Relaxed point defects in GeCdIn2N4 (I-42m)

Each is one defect in a periodic cell, named by the atoms that it adds and removes. Nearby atoms may have rearranged, and its site needn't be the most stable one. Unless it was free, the lattice is the bulk crystal's, which may come from another functional.

Cd in place of one In atom (Cd9Ge8In15N32, charge -1), relaxed in r2SCAN:
64
Lattice="-9.9396 0 0 0 -9.9396 0 -4.9698 -4.9698 9.2714" pbc="T T T"
Cd -7.478 -7.454 0.007
Cd -2.465 -7.455 0.004
N -8.814 -8.911 1.049
N -1.131 -5.998 1.048
N -3.891 -8.862 1.092
N -6.051 -6.047 1.091
N -8.861 -3.885 1.093
N -3.903 -3.889 1.097
N -6.04 -1.079 1.097
N -1.08 -1.086 1.093
In -7.458 -9.934 2.312
In -2.479 -9.938 2.32
Cd -9.94 -7.452 2.315
In -4.971 -7.455 2.312
In -7.46 -4.972 2.32
In -2.484 -4.976 2.312
In -9.941 -2.486 2.319
In -4.971 -2.484 2.315
N -3.565 -11.357 3.535
N -8.532 -11.346 3.54
N -6.373 -8.531 3.539
N -3.57 -6.378 3.54
N -11.351 -3.563 3.54
N -6.376 -3.55 3.534
N -11.399 -8.58 3.581
N -8.482 -6.327 3.583
Ge -7.454 -12.423 4.639
Cd -9.94 -9.916 4.617
Cd -4.97 -9.943 4.628
Ge -2.496 -7.474 4.638
Ge -7.444 -7.436 4.638
Cd -9.941 -4.991 4.617
Cd -4.972 -4.965 4.628
Ge -12.425 -2.486 4.639
N -11.347 -11.349 5.736
N -6.377 -11.345 5.74
N -8.521 -8.526 5.737
N -3.582 -8.54 5.747
N -11.361 -6.381 5.737
N -6.36 -6.368 5.746
N -8.534 -3.557 5.737
N -3.566 -3.56 5.74
In -12.428 -9.941 6.948
In -9.94 -7.455 6.939
In -7.454 -4.969 6.947
In -9.94 -12.424 6.951
In -4.972 -12.424 6.964
In -7.456 -9.937 6.956
In -4.971 -7.455 6.951
In -12.425 -4.971 6.955
N -11.013 -13.832 8.166
N -6.042 -13.847 8.167
N -13.84 -11.002 8.167
N -8.869 -11.015 8.165
N -11.017 -8.861 8.164
N -6.054 -8.845 8.158
N -13.827 -6.063 8.156
N -8.865 -6.047 8.163
Ge -9.942 -9.94 9.267
Ge -4.989 -9.929 9.269
Cd -12.422 -7.452 9.266
Cd -7.461 -7.456 9.267
Ge -14.891 -4.982 9.269
Ge -9.938 -4.97 9.267

Ge in place of one N atom (Cd8Ge9In16N31, charge +1, atomic moments summing to 1.4 μB), loosely relaxed in r2SCAN:
64
Lattice="-9.9396 0 0 0 -9.9396 0 -4.9698 -4.9698 9.2714" pbc="T T T"
Ge -0.008 -4.968 0.003
Ge -4.942 -4.943 0.007
Cd -7.472 -2.47 0.007
Ge -4.962 -0.016 0.009
Ge -8.708 -8.737 1.04
N -3.906 -8.861 1.105
N -1.13 -6.011 1.096
N -8.867 -3.902 1.102
N -3.873 -3.874 1.088
N -6.004 -1.13 1.105
N -1.144 -1.125 1.056
N -5.988 -5.994 1.151
In -2.494 -9.943 2.306
In -4.962 -7.456 2.343
In -7.451 -4.959 2.326
In -2.522 -4.931 2.335
In -9.941 -2.476 2.296
In -4.931 -2.52 2.338
In -7.204 -10.057 2.554
In -10.097 -7.219 2.55
N -3.546 -11.349 3.543
N -3.561 -6.363 3.547
N -6.363 -3.571 3.543
N -11.351 -3.539 3.529
N -8.531 -11.384 3.558
N -11.392 -8.542 3.571
N -8.502 -6.322 3.617
N -6.264 -8.521 3.671
Ge -12.418 -12.422 4.65
Cd -9.934 -9.945 4.609
Ge -7.449 -2.523 4.646
Cd -4.903 -10 4.712
Ge -7.441 -7.47 4.669
Ge -2.522 -7.444 4.662
Cd -4.977 -4.977 4.659
Cd -9.999 -4.926 4.661
N -6.389 -11.367 5.738
N -11.342 -11.34 5.743
N -8.546 -8.545 5.734
N -11.357 -6.379 5.736
N -6.385 -6.378 5.745
N -8.571 -3.572 5.699
N -3.561 -3.562 5.742
N -3.556 -8.538 5.75
In -9.906 -12.412 6.921
In -7.469 -9.963 6.943
In -12.406 -9.913 6.936
In -9.963 -7.474 6.948
In -5.012 -7.519 6.908
In -7.556 -5.014 6.878
In -4.986 -12.452 6.954
In -12.445 -4.98 6.956
N -6.184 -13.857 8.048
N -10.983 -13.859 8.132
N -13.855 -11.001 8.139
N -13.876 -6.115 8.094
N -8.871 -11.019 8.179
N -11.026 -8.863 8.193
N -6.062 -8.892 8.159
N -8.894 -6.068 8.162
Cd -12.157 -12.174 9.039
Ge -5.162 -5.085 9.072
Cd -7.49 -7.49 9.213
Cd -7.462 -12.436 9.268

Ge in place of one N atom (Cd8Ge9In16N31, charge +3), loosely relaxed in r2SCAN:
64
Lattice="-9.9396 0 0 0 -9.9396 0 -4.9698 -4.9698 9.2714" pbc="T T T"
Cd -7.605 -7.565 0.022
N -3.965 -8.824 1.025
N -6.107 -6.104 1.029
N -1.169 -5.946 0.986
N -8.833 -3.924 1.057
N -3.945 -3.923 1.088
N -6.061 -1.114 1.109
N -0.763 -0.751 1.316
In -2.688 -9.956 2.22
In -9.904 -7.05 2.233
In -4.984 -7.421 2.286
In -2.547 -4.954 2.315
In -7.388 -4.946 2.285
In -9.918 -2.618 2.291
In -4.979 -2.539 2.328
In -7.205 -10.062 2.547
Ge -9.778 -9.556 2.581
N -11.332 -8.534 3.313
N -3.566 -11.366 3.509
N -3.536 -6.417 3.508
N -8.483 -6.316 3.548
N -11.36 -3.572 3.504
N -8.571 -11.433 3.574
N -6.313 -8.501 3.584
N -6.381 -3.571 3.56
Ge -12.384 -7.476 4.591
Ge -7.453 -7.457 4.639
Cd -4.967 -5 4.623
Cd -9.937 -4.933 4.649
Ge -2.481 -2.498 4.614
Cd -4.909 -9.953 4.684
Ge -7.466 -2.556 4.697
Cd -9.832 -10.101 5.122
N -6.391 -11.336 5.704
N -3.493 -8.549 5.703
N -11.298 -6.407 5.668
N -6.384 -6.375 5.714
N -3.57 -3.578 5.68
N -11.385 -11.415 5.796
N -8.501 -8.516 5.778
N -8.559 -3.593 5.79
In -4.971 -12.427 6.882
In -4.942 -7.436 6.871
In -12.414 -4.995 6.853
In -7.472 -5.021 6.948
In -9.968 -12.5 7.04
In -12.439 -9.96 6.989
In -7.4 -9.948 6.987
In -9.952 -7.448 6.967
N -6.093 -13.809 8.094
N -13.874 -11.033 8.148
N -8.881 -11.007 8.131
N -13.814 -6.039 8.109
N -11.112 -13.878 8.19
N -11.032 -8.859 8.158
N -6.027 -8.773 8.154
N -8.868 -6.058 8.219
Ge -14.771 -14.719 9.093
Cd -7.475 -12.428 9.218
Ge -9.976 -9.968 9.236
Ge -4.967 -9.897 9.203
Cd -7.537 -7.539 9.197
Cd -12.441 -7.44 9.233
Ge -9.998 -4.984 9.262

Ge in place of one N atom (Cd8Ge9In16N31, charge +5), loosely relaxed in r2SCAN:
64
Lattice="-9.9396 0 0 0 -9.9396 0 -4.9698 -4.9698 9.2714" pbc="T T T"
N -1.138 -6.013 1.037
N -6.01 -1.14 1.038
N -3.951 -8.827 1.067
N -6.034 -6.034 1.116
N -8.827 -3.949 1.06
N -3.897 -3.899 1.089
N -0.849 -0.852 1.312
In -2.703 -9.94 2.309
In -4.949 -7.406 2.328
In -2.534 -4.962 2.319
In -7.406 -4.948 2.322
In -9.94 -2.705 2.299
In -4.96 -2.537 2.319
In -7.081 -9.971 2.401
In -9.968 -7.095 2.396
Ge -9.697 -9.705 2.461
N -8.665 -11.209 3.403
N -11.208 -8.664 3.416
N -3.589 -11.376 3.54
N -3.479 -6.442 3.529
N -11.377 -3.58 3.531
N -6.447 -3.478 3.526
N -6.306 -8.485 3.595
N -8.482 -6.311 3.584
Ge -7.497 -12.373 4.644
Ge -12.371 -7.492 4.647
Cd -4.974 -4.969 4.592
Ge -2.494 -2.494 4.633
Cd -4.935 -9.966 4.687
Ge -7.45 -7.452 4.657
Cd -9.97 -4.939 4.666
Cd -9.961 -9.952 5.135
N -6.418 -11.31 5.719
N -3.496 -8.58 5.709
N -11.302 -6.412 5.714
N -6.359 -6.352 5.707
N -3.587 -3.589 5.69
N -8.6 -3.504 5.694
N -11.402 -11.4 5.802
N -8.499 -8.499 5.793
In -4.961 -7.506 6.829
In -7.521 -4.956 6.821
In -4.979 -12.43 6.872
In -12.421 -4.979 6.868
In -9.958 -12.454 7.006
In -12.452 -9.959 7.011
In -7.433 -9.938 7.004
In -9.935 -7.431 7.004
N -6.102 -13.819 8.121
N -13.805 -6.093 8.128
N -11.087 -13.873 8.187
N -13.875 -11.086 8.183
N -8.874 -11.018 8.162
N -11.014 -8.873 8.161
N -6.012 -8.809 8.173
N -8.811 -6.007 8.173
Ge -5.169 -5.169 8.935
Cd -12.323 -12.321 9.168
Ge -4.97 -9.944 9.24
Cd -7.538 -7.535 9.173
Ge -9.941 -4.971 9.243
Cd -7.494 -12.423 9.262
Ge -9.939 -9.943 9.258
Cd -12.418 -7.493 9.26

Ge in place of one N atom (Cd8Ge9In16N31, charge -1), loosely relaxed in r2SCAN:
64
Lattice="-9.9396 0 0 0 -9.9396 0 -4.9698 -4.9698 9.2714" pbc="T T T"
Cd -2.457 -7.468 0.011
Ge -4.939 -4.94 0.008
Cd -7.468 -2.467 0.007
Ge -8.704 -8.673 1
N -3.893 -8.866 1.103
N -5.983 -5.985 1.14
N -1.148 -5.966 1.102
N -8.864 -3.896 1.106
N -3.878 -3.869 1.093
N -1.164 -1.168 1.068
N -5.978 -1.137 1.093
In -2.471 -9.939 2.314
In -4.981 -7.468 2.33
In -7.468 -4.989 2.33
In -2.52 -4.924 2.34
In -9.939 -2.478 2.318
In -4.935 -2.511 2.336
In -7.296 -10.041 2.456
In -10.058 -7.283 2.481
N -3.545 -11.352 3.55
N -3.582 -6.356 3.539
N -6.359 -3.58 3.535
N -8.519 -11.404 3.58
N -11.418 -8.521 3.593
N -6.296 -8.534 3.644
N -11.356 -3.542 3.554
N -8.535 -6.284 3.661
Cd -9.927 -9.924 4.569
Ge -7.456 -7.456 4.646
Ge -12.421 -12.419 4.667
Cd -4.942 -10.005 4.686
Ge -2.542 -7.438 4.661
Cd -4.975 -4.971 4.669
Cd -10.01 -4.932 4.7
Ge -7.437 -2.537 4.654
N -11.332 -11.328 5.737
N -8.543 -8.544 5.731
N -3.586 -8.547 5.721
N -6.383 -6.385 5.733
N -8.545 -3.574 5.72
N -6.373 -11.39 5.756
N -11.396 -6.374 5.76
N -3.561 -3.558 5.765
In -9.89 -12.398 6.916
In -7.461 -9.964 6.933
In -12.409 -9.894 6.919
In -9.964 -7.465 6.932
In -5.021 -7.53 6.896
In -7.528 -5.017 6.896
In -4.97 -12.455 7.017
In -12.457 -4.967 7.02
N -10.913 -13.865 8.08
N -6.154 -13.893 8.086
N -13.861 -10.929 8.094
N -13.891 -6.162 8.084
N -8.854 -11.014 8.185
N -11.015 -8.86 8.181
N -6.082 -8.882 8.155
N -8.878 -6.088 8.154
Cd -12.184 -12.207 9.052
Cd -7.492 -7.495 9.217
Ge -5.092 -5.105 9.151
Ge -4.985 -9.923 9.267
Ge -9.916 -4.989 9.261

Ge in place of one N atom (Cd8Ge9In16N31, charge +2, atomic moments summing to 2.1 μB), loosely relaxed in r2SCAN:
64
Lattice="-9.9396 0 0 0 -9.9396 0 -4.9698 -4.9698 9.2714" pbc="T T T"
Cd -2.495 -7.461 0.005
Ge -0.008 -4.961 0.005
Ge -4.942 -4.943 -0.001
Cd -7.459 -2.495 0.009
Ge -4.96 -0.008 0.008
Ge -8.705 -8.703 1.029
N -3.903 -8.862 1.105
N -5.994 -5.993 1.141
N -1.132 -6.007 1.091
N -8.864 -3.902 1.105
N -3.879 -3.875 1.091
N -6.009 -1.129 1.097
N -1.128 -1.129 1.086
In -2.501 -9.938 2.317
In -4.959 -7.448 2.326
In -7.447 -4.957 2.325
In -2.524 -4.929 2.337
In -9.934 -2.5 2.319
In -4.931 -2.525 2.342
In -7.202 -10.112 2.561
In -10.112 -7.204 2.557
N -3.551 -11.349 3.544
N -3.568 -6.364 3.541
N -6.367 -3.568 3.546
N -11.355 -3.545 3.539
N -8.539 -11.389 3.574
N -11.39 -8.541 3.571
N -6.315 -8.512 3.619
N -8.51 -6.313 3.613
Cd -9.94 -9.94 4.618
Ge -12.422 -12.421 4.654
Cd -4.919 -9.993 4.692
Ge -7.46 -7.459 4.67
Ge -2.524 -7.441 4.654
Cd -4.974 -4.974 4.652
Cd -9.996 -4.923 4.674
Ge -7.444 -2.525 4.657
N -6.387 -11.36 5.742
N -11.344 -11.341 5.743
N -8.545 -8.542 5.736
N -3.57 -8.541 5.729
N -11.36 -6.383 5.735
N -6.382 -6.376 5.743
N -8.556 -3.576 5.72
N -3.565 -3.563 5.742
In -9.906 -12.406 6.922
In -4.975 -12.44 6.947
In -7.469 -9.957 6.948
In -12.406 -9.905 6.923
In -9.959 -7.468 6.947
In -5.013 -7.53 6.896
In -12.435 -4.973 6.944
In -7.541 -5.01 6.893
N -10.987 -13.856 8.134
N -6.134 -13.861 8.094
N -13.858 -10.987 8.133
N -13.851 -6.13 8.096
N -8.865 -11.02 8.179
N -11.021 -8.864 8.181
N -6.062 -8.877 8.167
N -8.883 -6.062 8.17
Cd -12.156 -12.154 9.012
Ge -5.168 -5.169 9.057
Cd -7.499 -7.497 9.219

Ge in place of one N atom (Cd8Ge9In16N31, charge +4, atomic moments summing to 0.7 μB), loosely relaxed in r2SCAN:
64
Lattice="-9.9396 0 0 0 -9.9396 0 -4.9698 -4.9698 9.2714" pbc="T T T"
N -1.156 -5.986 1.016
N -3.953 -8.829 1.053
N -6.063 -6.064 1.078
N -8.832 -3.944 1.057
N -3.916 -3.908 1.085
N -6.028 -1.133 1.065
N -0.811 -0.816 1.311
In -2.691 -9.953 2.272
In -4.962 -7.413 2.309
In -9.953 -7.077 2.335
In -2.542 -4.957 2.317
In -7.398 -4.949 2.305
In -9.934 -2.672 2.292
In -4.967 -2.541 2.322
In -7.126 -10.017 2.461
Ge -9.72 -9.649 2.505
N -11.262 -8.611 3.39
N -3.58 -11.372 3.529
N -8.619 -11.313 3.48
N -3.503 -6.432 3.521
N -11.37 -3.578 3.522
N -6.419 -3.52 3.541
N -6.309 -8.493 3.587
N -8.483 -6.317 3.566
Ge -12.378 -7.486 4.627
Ge -7.452 -7.457 4.648
Cd -4.973 -4.98 4.607
Ge -2.49 -2.497 4.626
Ge -7.491 -12.42 4.661
Cd -4.924 -9.959 4.691
Cd -9.956 -4.939 4.662
Cd -9.93 -9.995 5.11
N -6.409 -11.321 5.709
N -3.5 -8.565 5.711
N -11.301 -6.408 5.697
N -6.372 -6.364 5.707
N -3.579 -3.585 5.688
N -8.582 -3.542 5.733
N -11.397 -11.404 5.798
N -8.505 -8.507 5.784
In -4.982 -12.432 6.874
In -4.958 -7.469 6.855
In -12.42 -4.987 6.868
In -7.495 -4.984 6.878
In -9.962 -12.47 7.016
In -12.451 -9.96 7.003
In -7.425 -9.944 6.99
In -9.944 -7.438 6.99
N -6.104 -13.815 8.099
N -8.875 -11.014 8.149
N -13.811 -6.075 8.114
N -11.092 -13.873 8.187
N -13.878 -11.067 8.167
N -11.024 -8.869 8.161
N -6.022 -8.799 8.162
N -8.835 -6.031 8.193
Ge -4.965 -4.94 9.038
Cd -12.43 -12.411 9.22
Cd -7.485 -12.431 9.238
Ge -9.954 -9.954 9.247
Ge -4.974 -9.927 9.223
Cd -12.433 -7.471 9.245
Cd -7.53 -7.531 9.181
Ge -9.962 -4.977 9.25

Ge in place of one Cd atom (Cd7Ge9In16N32, charge +2), loosely relaxed in r2SCAN:
64
Lattice="-9.9396 0 0 0 -9.9396 0 -4.9698 -4.9698 9.2714" pbc="T T T"
Cd -7.445 -7.441 0.003
Ge -4.97 -4.966 0.049
Cd -2.499 -2.495 0.004
N -8.872 -8.864 1.051
N -3.881 -8.861 1.099
N -1.076 -6.058 1.101
N -6.05 -6.044 1.144
N -8.865 -3.872 1.099
N -3.894 -3.887 1.146
N -6.068 -1.072 1.1
N -1.076 -1.068 1.051
In -2.467 -9.951 2.278
In -7.477 -9.92 2.278
In -9.925 -7.473 2.279
In -4.965 -7.467 2.331
In -7.472 -4.959 2.33
In -2.47 -4.974 2.332
In -9.957 -2.463 2.276
In -4.979 -2.464 2.33
N -3.545 -11.312 3.523
N -6.399 -8.561 3.522
N -3.485 -6.453 3.543
N -8.565 -6.392 3.522
N -11.316 -3.538 3.523
N -6.459 -3.479 3.541
N -8.731 -11.149 3.669
N -11.15 -8.729 3.672
Ge -12.372 -12.368 4.577
Ge -9.937 -9.934 4.631
Cd -4.972 -9.936 4.625
Ge -7.511 -7.507 4.575
Cd -9.94 -4.965 4.625
Cd -4.972 -4.967 4.626
Ge -7.508 -12.368 4.688
Ge -12.371 -7.506 4.688
N -11.147 -11.143 5.59
N -8.731 -8.726 5.595
N -6.394 -11.311 5.738
N -3.546 -8.563 5.737
N -6.457 -6.453 5.717
N -11.315 -6.391 5.737
N -8.567 -3.542 5.738
N -3.486 -3.482 5.718
In -4.962 -12.406 6.929
In -4.98 -7.471 6.928
In -12.41 -4.959 6.929
In -7.473 -4.977 6.929
In -9.924 -12.402 6.983
In -7.475 -9.953 6.982
In -12.405 -9.921 6.983
In -9.957 -7.472 6.983
N -6.048 -13.831 8.114
N -13.837 -6.043 8.111
N -11.014 -13.816 8.16
N -13.819 -11.009 8.16
N -8.872 -11.005 8.208
N -11.012 -8.865 8.209
N -6.062 -8.866 8.161
N -8.869 -6.058 8.161
Cd -7.445 -12.432 9.244
Cd -12.439 -7.438 9.246
Ge -4.971 -4.969 9.214
Ge -4.97 -9.938 9.268
Ge -9.941 -4.968 9.268

Ge in place of one In atom (Cd8Ge9In15N32, charge +1), relaxed in r2SCAN:
64
Lattice="-9.9396 0 0 0 -9.9396 0 -4.9698 -4.9698 9.2714" pbc="T T T"
Ge -4.972 -9.931 0.016
Ge -0.048 -9.893 0.02
Cd -7.462 -7.452 0.013
Cd -2.479 -7.455 0.016
Ge -9.892 -5.016 0.02
Ge -4.967 -4.978 0.016
N -3.891 -8.855 1.116
N -6.053 -6.052 1.115
N -8.86 -3.898 1.1
N -3.87 -3.908 1.109
N -6.072 -1.06 1.108
N -1.084 -1.068 1.1
N -9.004 -8.727 1.224
N -0.933 -6.18 1.227
In -7.482 -9.917 2.319
In -2.461 -9.912 2.313
Ge -9.94 -7.457 2.316
In -4.972 -7.454 2.327
In -7.48 -4.995 2.313
In -2.459 -4.995 2.318
In -9.941 -2.484 2.305
In -4.97 -2.485 2.315
N -11.217 -8.387 3.406
N -8.665 -6.521 3.408
N -8.538 -11.346 3.518
N -3.546 -11.325 3.523
N -6.389 -8.535 3.531
N -3.555 -6.374 3.531
N -11.345 -3.563 3.515
N -6.396 -3.583 3.523
Cd -9.941 -9.933 4.608
Cd -4.966 -9.932 4.623
Ge -7.501 -7.503 4.615
Ge -12.379 -7.406 4.614
Cd -9.943 -4.976 4.609
Cd -4.976 -4.976 4.624
Ge -7.462 -2.488 4.619
Ge -2.478 -2.484 4.619
N -11.335 -11.334 5.71
N -6.383 -11.346 5.715
N -8.559 -8.55 5.745
N -3.517 -8.515 5.698
N -11.326 -6.357 5.746
N -6.424 -6.394 5.699
N -8.548 -3.576 5.71
N -3.56 -3.562 5.715
In -4.97 -12.424 6.923
In -12.411 -9.938 6.947
In -7.468 -4.971 6.947
In -9.94 -12.424 6.952
In -7.455 -9.953 6.954
In -9.941 -7.453 6.979
In -4.97 -7.456 6.951
In -12.428 -4.956 6.956
N -11.03 -13.819 8.193
N -6.065 -13.809 8.158
N -13.817 -11.037 8.156
N -8.851 -11.028 8.193
N -11.016 -8.868 8.188
N -6.031 -8.909 8.203
N -13.853 -5.999 8.204
N -8.865 -6.039 8.188
Cd -7.449 -7.458 9.269
Cd -12.433 -7.449 9.269

In in place of one N atom (Cd8Ge8In17N31, charge +2), loosely relaxed in r2SCAN:
64
Lattice="-9.9396 0 0 0 -9.9396 0 -4.9698 -4.9698 9.2714" pbc="T T T"
Cd -2.554 -7.422 0.013
Ge -4.922 -4.922 0.02
Cd -7.457 -2.554 0.037
Ge -4.962 -0.041 0.061
In -7.869 -9.342 0.497
N -3.928 -8.854 1.115
N -1.068 -6.071 1.064
N -8.885 -3.91 1.1
N -3.859 -3.875 1.117
N -1.165 -1.081 1.082
N -5.967 -5.955 1.202
N -6.08 -1.107 1.164
In -2.545 -9.944 2.335
In -9.938 -7.489 2.257
In -2.462 -4.973 2.308
In -9.955 -2.467 2.289
In -4.973 -7.461 2.365
In -7.485 -4.949 2.372
In -4.969 -2.549 2.367
In -7.198 -10.06 2.882
N -11.334 -8.554 3.492
N -8.512 -6.464 3.493
N -3.541 -6.36 3.521
N -11.352 -3.545 3.511
N -8.595 -11.414 3.62
N -3.586 -11.352 3.556
N -6.416 -3.577 3.591
N -6.193 -8.487 3.788
Cd -9.954 -5 4.533
Ge -12.395 -7.433 4.586
Cd -4.99 -5 4.624
Ge -2.488 -2.493 4.622
Cd -9.974 -9.945 4.658
Ge -7.444 -7.451 4.701
Ge -7.519 -2.559 4.71
Cd -4.84 -9.982 4.8
N -6.429 -11.356 5.724
N -8.552 -8.543 5.742
N -11.303 -6.385 5.685
N -8.671 -3.604 5.737
N -3.592 -3.561 5.704
N -11.381 -11.357 5.753
N -3.515 -8.436 5.755
N -6.405 -6.336 5.782
In -12.439 -5.002 6.786
In -5.009 -12.448 6.913
In -12.4 -9.86 6.88
In -4.986 -7.437 6.949
In -7.604 -5.001 6.901
In -9.993 -12.432 6.971
In -7.477 -9.95 6.954
In -9.962 -7.474 6.951
N -6.255 -13.775 8.039
N -13.912 -10.941 8.055
N -8.906 -11.015 8.168
N -11.024 -8.867 8.195
N -6.073 -8.834 8.156
N -8.933 -6.062 8.186
N -13.85 -5.936 8.236
N -11.161 -13.888 8.27
Cd -12.253 -11.818 9.069
Ge -5.309 -4.934 9.147
Cd -7.508 -7.472 9.237
Ge -5.009 -9.914 9.251

In in place of one N atom (Cd8Ge8In17N31, charge +4), loosely relaxed in r2SCAN:
64
Lattice="-9.9396 0 0 0 -9.9396 0 -4.9698 -4.9698 9.2714" pbc="T T T"
Ge -4.961 -9.932 0.044
Cd -2.537 -7.41 0.019
Ge -4.94 -4.934 0.015
Cd -7.45 -2.608 0.021
In -7.844 -9.503 0.488
N -3.919 -8.84 1.105
N -1.064 -6.07 1.076
N -8.887 -3.91 1.093
N -3.897 -3.871 1.129
N -1.143 -1.085 1.099
N -5.999 -5.972 1.171
N -6.184 -0.982 1.173
In -2.536 -9.921 2.327
In -9.927 -7.413 2.339
In -4.956 -7.428 2.335
In -2.473 -4.968 2.316
In -9.951 -2.496 2.293
In -7.478 -4.949 2.351
In -4.987 -2.539 2.372
In -7.1 -10.168 3.093
N -3.592 -11.337 3.524
N -11.327 -8.542 3.485
N -8.506 -6.4 3.534
N -3.548 -6.355 3.528
N -11.358 -3.538 3.507
N -8.624 -11.424 3.63
N -6.43 -3.567 3.579
N -6.233 -8.441 3.719
Ge -12.388 -7.421 4.584
Cd -9.961 -4.969 4.55
Cd -4.996 -4.993 4.611
Ge -2.496 -2.48 4.606
Cd -9.992 -9.93 4.663
Ge -7.453 -7.42 4.708
Ge -7.534 -2.58 4.72
Cd -4.787 -9.937 4.787
N -11.387 -11.352 5.74
N -6.431 -11.325 5.676
N -8.544 -8.535 5.732
N -11.298 -6.378 5.685
N -3.603 -3.551 5.68
N -3.491 -8.445 5.757
N -6.398 -6.321 5.798
N -8.66 -3.601 5.783
In -12.42 -4.968 6.749
In -4.996 -12.417 6.877
In -12.391 -9.879 6.905
In -9.956 -7.463 6.941
In -4.989 -7.486 6.905
In -7.598 -4.992 6.932
In -10.006 -12.405 6.978
In -7.482 -9.943 6.953
N -6.164 -13.777 8.098
N -13.913 -10.946 8.059
N -8.896 -11.013 8.173
N -11.008 -8.858 8.183
N -6.075 -8.831 8.163
N -8.936 -6.058 8.215
N -13.807 -5.974 8.199
N -11.175 -13.869 8.264
Ge -5.349 -5.154 9.011
Cd -12.314 -11.919 9.099
Ge -5.007 -9.921 9.249
Cd -7.529 -7.501 9.248

In in place of one N atom (Cd8Ge8In17N31, charge +3, atomic moments summing to 0.7 μB), loosely relaxed in r2SCAN:
64
Lattice="-9.9396 0 0 0 -9.9396 0 -4.9698 -4.9698 9.2714" pbc="T T T"
Ge -4.956 -9.949 0.045
Cd -2.544 -7.411 0.02
Ge -4.937 -4.93 0.016
Cd -7.454 -2.594 0.022
In -7.849 -9.454 0.478
N -3.921 -8.846 1.109
N -1.067 -6.066 1.071
N -8.886 -3.91 1.099
N -3.889 -3.869 1.124
N -1.148 -1.086 1.096
N -5.99 -5.969 1.181
N -6.154 -1.022 1.156
In -2.536 -9.928 2.331
In -9.924 -7.441 2.296
In -4.961 -7.44 2.348
In -2.472 -4.965 2.31
In -9.951 -2.487 2.299
In -7.48 -4.95 2.362
In -4.991 -2.531 2.363
In -7.16 -10.116 3.01
N -3.591 -11.342 3.531
N -11.325 -8.541 3.483
N -8.511 -6.425 3.521
N -3.544 -6.355 3.524
N -11.357 -3.543 3.511
N -8.619 -11.426 3.642
N -6.425 -3.568 3.584
N -6.215 -8.454 3.749
Cd -9.957 -4.981 4.549
Ge -12.389 -7.426 4.581
Cd -4.993 -4.994 4.615
Ge -2.495 -2.483 4.61
Cd -9.989 -9.932 4.665
Ge -7.449 -7.428 4.708
Ge -7.523 -2.572 4.724
Cd -4.821 -9.96 4.786
N -11.387 -11.354 5.742
N -6.426 -11.343 5.708
N -8.544 -8.538 5.738
N -3.501 -8.448 5.745
N -11.302 -6.383 5.687
N -3.598 -3.555 5.689
N -6.398 -6.325 5.794
N -8.662 -3.604 5.771
In -12.428 -4.979 6.762
In -4.994 -12.431 6.898
In -12.399 -9.874 6.894
In -9.957 -7.467 6.944
In -4.985 -7.473 6.913
In -7.593 -4.99 6.926
In -10.001 -12.411 6.973
In -7.478 -9.946 6.957
N -6.192 -13.77 8.087
N -13.911 -10.942 8.06
N -8.9 -11.012 8.172
N -11.014 -8.864 8.183
N -6.072 -8.829 8.161
N -8.928 -6.061 8.203
N -13.826 -5.969 8.205
N -11.163 -13.875 8.259
Cd -12.297 -11.892 9.093
Ge -5.324 -5.08 9.062
Cd -7.521 -7.492 9.247
Ge -5.007 -9.916 9.25

In in place of one Cd atom (Cd7Ge8In17N32, charge +1), relaxed in r2SCAN:
64
Lattice="-9.9396 0 0 0 -9.9396 0 -4.9698 -4.9698 9.2714" pbc="T T T"
Ge -4.97 -4.967 0.008
Cd -2.488 -2.484 -0.001
N -8.868 -8.863 1.09
N -3.894 -8.853 1.092
N -6.05 -6.044 1.105
N -1.085 -6.044 1.093
N -8.859 -3.888 1.092
N -3.894 -3.888 1.105
N -6.051 -1.079 1.092
N -1.076 -1.071 1.09
In -7.448 -9.934 2.29
In -2.494 -9.941 2.29
In -4.971 -7.453 2.318
In -9.937 -7.445 2.29
In -7.457 -4.966 2.318
In -2.485 -4.968 2.319
In -9.945 -2.49 2.29
In -4.972 -2.481 2.318
N -3.558 -11.335 3.528
N -6.386 -8.538 3.528
N -8.544 -6.381 3.528
N -3.54 -6.398 3.538
N -11.34 -3.552 3.528
N -6.403 -3.534 3.537
N -8.589 -11.29 3.573
N -11.294 -8.584 3.573
Ge -2.473 -12.41 4.613
In -9.941 -9.937 4.628
Cd -4.971 -9.936 4.625
Ge -7.468 -7.465 4.613
Cd -9.941 -4.966 4.625
Cd -4.972 -4.966 4.625
Ge -7.468 -12.408 4.651
Ge -12.412 -7.465 4.651
N -11.292 -11.288 5.688
N -6.383 -11.332 5.733
N -8.591 -8.585 5.688
N -3.558 -8.54 5.732
N -11.337 -6.378 5.732
N -6.401 -6.396 5.723
N -8.545 -3.553 5.733
N -3.543 -3.537 5.723
In -4.969 -12.421 6.942
In -4.971 -7.453 6.941
In -12.425 -4.966 6.941
In -7.457 -4.969 6.941
In -9.937 -12.43 6.97
In -12.433 -9.934 6.97
In -7.448 -9.94 6.97
In -9.944 -7.444 6.97
N -11.022 -13.831 8.168
N -6.047 -13.831 8.154
N -13.835 -11.017 8.168
N -8.869 -11.008 8.169
N -11.013 -8.864 8.17
N -6.047 -8.856 8.167
N -13.835 -6.042 8.154
N -8.86 -6.043 8.168
Cd -12.424 -12.42 9.269
Cd -7.455 -12.423 9.251
Ge -4.97 -9.937 9.268
Cd -12.427 -7.45 9.251
Ge -9.94 -4.968 9.268
Ge -4.97 -4.968 9.254
